Relaxed structures: Zr3FeN

Films of Zr3FeN with (110) faces were cut to different thicknesses. Each has the bulk's composition, and bare surfaces. Indices refer to the conventional cell of the ordered crystal (Cmcm). The in-plane lattice was held at the bulk's, and all atoms relaxed.

Zr3FeN (Cmcm), relaxed in r2SCAN+rVV10:
{"group": "Cmcm", "cell": {"a": 3.258, "b": 11.207, "c": 8.726}, "sites": [["Fe", "4c", 0, 0.2549, 0.25], ["N", "4a", 0, 0, 0], ["Zr", "4c", 0, 0.0661, 0.75], ["Zr", "8f", 0, 0.366, 0.5648]]}

The (110) surface of Zr3FeN (Cmcm), 6.2 Å film, relaxed in r2SCAN:
20
Lattice="8.7485 0 0 0 5.8509 0 0 0 18.3907" pbc="T T F"
Zr 4.715 4.877 6.656
Zr 8.407 4.877 6.656
N 4.447 0.912 7.505
N 8.676 0.912 7.505
Zr 6.561 1.55 7.465
Zr 2.187 0.7 7.654
Fe 2.187 4.305 7.928
Fe 6.561 3.996 8.153
Zr 0.309 2.81 8.779
Zr 4.065 2.81 8.779
Zr 4.683 5.797 9.612
Zr 8.439 5.797 9.612
Fe 2.187 4.612 10.238
Fe 6.561 4.302 10.463
Zr 6.561 2.056 10.736
Zr 2.187 1.206 10.926
N 0.073 1.844 10.886
N 4.302 1.844 10.886
Zr 0.341 3.73 11.735
Zr 4.033 3.73 11.735

The (110) surface of Zr3FeN (Cmcm), 6.2 Å film, relaxed in PBEsol:
20
Lattice="8.6516 0 0 0 5.789 0 0 0 18.3907" pbc="T T F"
Zr 4.688 4.827 6.678
Zr 8.29 4.827 6.678
N 4.395 0.909 7.529
N 8.582 0.909 7.529
Zr 6.489 1.553 7.466
Zr 2.163 0.666 7.698
Fe 2.163 4.219 7.831
Fe 6.489 3.945 8.204
Zr 0.334 2.781 8.779
Zr 3.992 2.781 8.779
Zr 4.66 5.735 9.611
Zr 8.318 5.735 9.611
Fe 2.163 4.571 10.186
Fe 6.489 4.297 10.56
Zr 6.489 2.061 10.692
Zr 2.163 1.174 10.924
N 0.07 1.818 10.862
N 4.256 1.818 10.862
Zr 0.362 3.689 11.713
Zr 3.964 3.689 11.713

The (110) surface of Zr3FeN (Cmcm), 6.2 Å film, relaxed in r2SCAN+rVV10:
20
Lattice="8.7267 0 0 0 5.8355 0 0 0 18.3907" pbc="T T F"
Zr 4.677 4.862 6.654
Zr 8.413 4.862 6.654
N 4.433 0.919 7.498
N 8.657 0.919 7.498
Zr 6.545 1.545 7.471
Zr 2.182 0.733 7.637
Fe 2.182 4.306 7.958
Fe 6.545 4.005 8.14
Zr 0.301 2.805 8.791
Zr 4.062 2.805 8.791
Zr 4.665 5.779 9.6
Zr 8.425 5.779 9.6
Fe 2.182 4.579 10.251
Fe 6.545 4.278 10.432
Zr 6.545 2.016 10.753
Zr 2.182 1.204 10.92
N 0.07 1.83 10.893
N 4.293 1.83 10.893
Zr 0.314 3.723 11.736
Zr 4.049 3.723 11.736

The (110) surface of Zr3FeN (Cmcm), 9.3 Å film, relaxed in r2SCAN:
30
Lattice="8.7485 0 0 0 5.8509 0 0 0 21.5035" pbc="T T F"
Zr 4.821 4.884 6.671
Zr 8.302 4.884 6.671
Zr 6.561 1.6 7.404
N 4.458 0.906 7.522
N 8.664 0.906 7.522
Zr 2.187 0.64 7.58
Fe 2.187 4.27 7.794
Fe 6.561 4.017 8.247
Zr 0.412 2.744 8.763
Zr 3.962 2.744 8.763
Zr 4.884 5.765 9.636
Zr 8.239 5.765 9.636
Fe 2.187 4.657 9.926
Zr 6.561 2.508 10.545
N 0 1.837 10.752
N 4.374 1.837 10.752
Zr 2.187 1.167 10.958
Fe 6.561 4.869 11.577
Zr 0.509 3.76 11.867
Zr 3.865 3.76 11.867
Zr 4.786 0.931 12.741
Zr 8.336 0.931 12.741
Fe 2.187 5.509 13.257
Fe 6.561 5.255 13.709
Zr 6.561 3.035 13.924
N 0.084 2.769 13.982
N 4.29 2.769 13.982
Zr 2.187 2.075 14.1
Zr 0.446 4.641 14.833
Zr 3.928 4.641 14.833

The (110) surface of Zr3FeN (Cmcm), 9.3 Å film, relaxed in PBEsol:
30
Lattice="8.6516 0 0 0 5.789 0 0 0 21.5035" pbc="T T F"
Zr 4.752 4.825 6.697
Zr 8.225 4.825 6.697
Zr 6.489 1.581 7.424
Zr 2.163 0.627 7.639
N 4.407 0.893 7.558
N 8.57 0.893 7.558
Fe 2.163 4.192 7.752
Fe 6.489 3.983 8.268
Zr 0.408 2.718 8.779
Zr 3.918 2.718 8.779
Zr 4.829 5.701 9.645
Zr 8.148 5.701 9.645
Fe 2.163 4.606 9.924
Zr 6.489 2.478 10.548
N 0 1.818 10.752
N 4.326 1.818 10.752
Zr 2.163 1.158 10.955
Fe 6.489 4.819 11.579
Zr 0.504 3.724 11.858
Zr 3.822 3.724 11.858
Zr 4.734 0.918 12.725
Zr 8.243 0.918 12.725
Fe 2.163 5.442 13.235
Fe 6.489 5.233 13.751
N 0.081 2.743 13.946
N 4.244 2.743 13.946
Zr 6.489 3.009 13.864
Zr 2.163 2.055 14.079
Zr 0.426 4.6 14.807
Zr 3.899 4.6 14.807

The (110) surface of Zr3FeN (Cmcm), 9.3 Å film, relaxed in r2SCAN+rVV10:
30
Lattice="8.7267 0 0 0 5.8355 0 0 0 21.5035" pbc="T T F"
Zr 4.805 4.869 6.672
Zr 8.285 4.869 6.672
Zr 6.545 1.599 7.406
N 4.448 0.905 7.527
N 8.642 0.905 7.527
Zr 2.182 0.646 7.581
Fe 2.182 4.26 7.796
Fe 6.545 4.006 8.254
Zr 0.414 2.741 8.768
Zr 3.95 2.741 8.768
Zr 4.87 5.748 9.636
Zr 8.22 5.748 9.636
Fe 2.182 4.646 9.928
Zr 6.545 2.501 10.546
N 0 1.833 10.752
N 4.363 1.833 10.752
Zr 2.182 1.164 10.958
Fe 6.545 4.854 11.575
Zr 0.507 3.752 11.868
Zr 3.856 3.752 11.868
Zr 4.777 0.924 12.736
Zr 8.313 0.924 12.736
Fe 2.182 5.495 13.249
Fe 6.545 5.24 13.707
Zr 6.545 3.019 13.922
N 0.085 2.76 13.977
N 4.279 2.76 13.977
Zr 2.182 2.067 14.098
Zr 0.441 4.632 14.831
Zr 3.922 4.632 14.831

The (110) surface of Zr3FeN (Cmcm), 12.5 Å film, relaxed in r2SCAN:
40
Lattice="8.7485 0 0 0 5.8509 0 0 0 24.6162" pbc="T T F"
Zr 4.8 4.885 6.659
Zr 8.323 4.885 6.659
Zr 6.561 1.594 7.41
N 4.452 0.914 7.51
N 8.671 0.914 7.51
Zr 2.187 0.654 7.559
Fe 2.187 4.276 7.762
Fe 6.561 4.036 8.214
Zr 0.407 2.742 8.76
Zr 3.967 2.742 8.76
Zr 4.885 5.752 9.623
Zr 8.238 5.752 9.623
Fe 2.187 4.651 9.888
Zr 6.561 2.533 10.5
N 0.009 1.828 10.761
N 4.365 1.828 10.761
Zr 2.187 1.133 10.935
Fe 6.561 4.943 11.546
Zr 0.557 3.735 11.884
Zr 3.818 3.735 11.884
Zr 4.931 0.859 12.732
Zr 8.192 0.859 12.732
Fe 2.187 5.502 13.07
Zr 6.561 3.46 13.681
N 4.384 2.765 13.855
N 8.739 2.765 13.855
Zr 2.187 2.06 14.116
Fe 6.561 5.793 14.728
Zr 0.511 4.692 14.993
Zr 3.864 4.692 14.993
Zr 4.782 1.852 15.856
Zr 8.341 1.852 15.856
Fe 2.187 0.558 16.402
Fe 6.561 0.318 16.854
N 0.077 3.679 17.106
N 4.297 3.679 17.106
Zr 6.561 3.939 17.057
Zr 2.187 2.999 17.206
Zr 0.426 5.559 17.957
Zr 3.949 5.559 17.957

The (110) surface of Zr3FeN (Cmcm), 12.5 Å film, relaxed in PBEsol:
40
Lattice="8.6516 0 0 0 5.789 0 0 0 24.6162" pbc="T T F"
Zr 4.731 4.823 6.695
Zr 8.246 4.823 6.695
Zr 6.489 1.573 7.441
Zr 2.163 0.648 7.621
N 4.401 0.899 7.555
N 8.576 0.899 7.555
Fe 2.163 4.2 7.748
Fe 6.489 3.997 8.241
Zr 0.402 2.713 8.79
Zr 3.923 2.713 8.79
Zr 4.824 5.683 9.639
Zr 8.153 5.683 9.639
Fe 2.163 4.601 9.901
Zr 6.489 2.504 10.518
N 0.004 1.805 10.777
N 4.322 1.805 10.777
Zr 2.163 1.124 10.942
Fe 6.489 4.891 11.558
Zr 0.541 3.698 11.884
Zr 3.785 3.698 11.884
Zr 4.866 0.847 12.732
Zr 8.111 0.847 12.732
Fe 2.163 5.443 13.059
Zr 6.489 3.421 13.675
N 4.329 2.74 13.839
N 8.648 2.74 13.839
Zr 2.163 2.041 14.098
Fe 6.489 5.733 14.715
Zr 0.499 4.651 14.977
Zr 3.827 4.651 14.977
Zr 4.728 1.832 15.827
Zr 8.249 1.832 15.827
Fe 2.163 0.548 16.375
Fe 6.489 0.345 16.868
Zr 6.489 3.897 16.995
N 0.076 3.646 17.061
N 4.25 3.646 17.061
Zr 2.163 2.972 17.176
Zr 0.405 5.511 17.921
Zr 3.92 5.511 17.921

The (110) surface of Zr3FeN (Cmcm), 12.5 Å film, relaxed in r2SCAN+rVV10:
40
Lattice="8.7267 0 0 0 5.8355 0 0 0 24.6162" pbc="T T F"
Zr 4.785 4.869 6.665
Zr 8.305 4.869 6.665
Zr 6.545 1.592 7.417
N 4.44 0.912 7.519
N 8.65 0.912 7.519
Zr 2.182 0.657 7.566
Fe 2.182 4.265 7.768
Fe 6.545 4.025 8.226
Zr 0.41 2.736 8.769
Zr 3.954 2.736 8.769
Zr 4.872 5.735 9.627
Zr 8.218 5.735 9.627
Fe 2.182 4.641 9.897
Zr 6.545 2.526 10.505
N 0.008 1.824 10.765
N 4.355 1.824 10.765
Zr 2.182 1.133 10.938
Fe 6.545 4.928 11.547
Zr 0.554 3.728 11.884
Zr 3.809 3.728 11.884
Zr 4.917 0.854 12.732
Zr 8.173 0.854 12.732
Fe 2.182 5.489 13.07
Zr 6.545 3.449 13.678
N 4.372 2.758 13.851
N 8.718 2.758 13.851
Zr 2.182 2.056 14.112
Fe 6.545 5.776 14.719
Zr 0.508 4.682 14.99
Zr 3.855 4.682 14.99
Zr 4.773 1.845 15.847
Zr 8.317 1.845 15.847
Fe 2.182 0.556 16.391
Fe 6.545 0.316 16.848
N 0.077 3.669 17.097
N 4.286 3.669 17.097
Zr 6.545 3.924 17.05
Zr 2.182 2.99 17.2
Zr 0.421 5.548 17.951
Zr 3.942 5.548 17.951
